Relaxed crystal structures

CrMn (Pm-3m), relaxed in r2SCAN:
{"group": "Pm-3m", "cell": {"a": 3.044}, "sites": [["Mn", "1a", 0, 0, 0], ["Cr", "1b", 0.5, 0.5, 0.5]]}
